Relaxed crystal structures

InTe (Fm-3m), no spin, relaxed in r2SCAN+rVV10:
{"group": "Fm-3m", "cell": {"a": 6.19}, "sites": [["In", "4a", 0, 0, 0], ["Te", "4b", 0.5, 0.5, 0.5]]}

BiInTe (R-3m), relaxed in r2SCAN+rVV10:
{"group": "R-3m", "cell": {"a": 4.399, "c": 38.494}, "sites": [["In", "6c", 0, 0, 0.0362], ["Te", "6c", 0, 0, 0.4041], ["Bi", "6c", 0, 0, 0.1881]]}
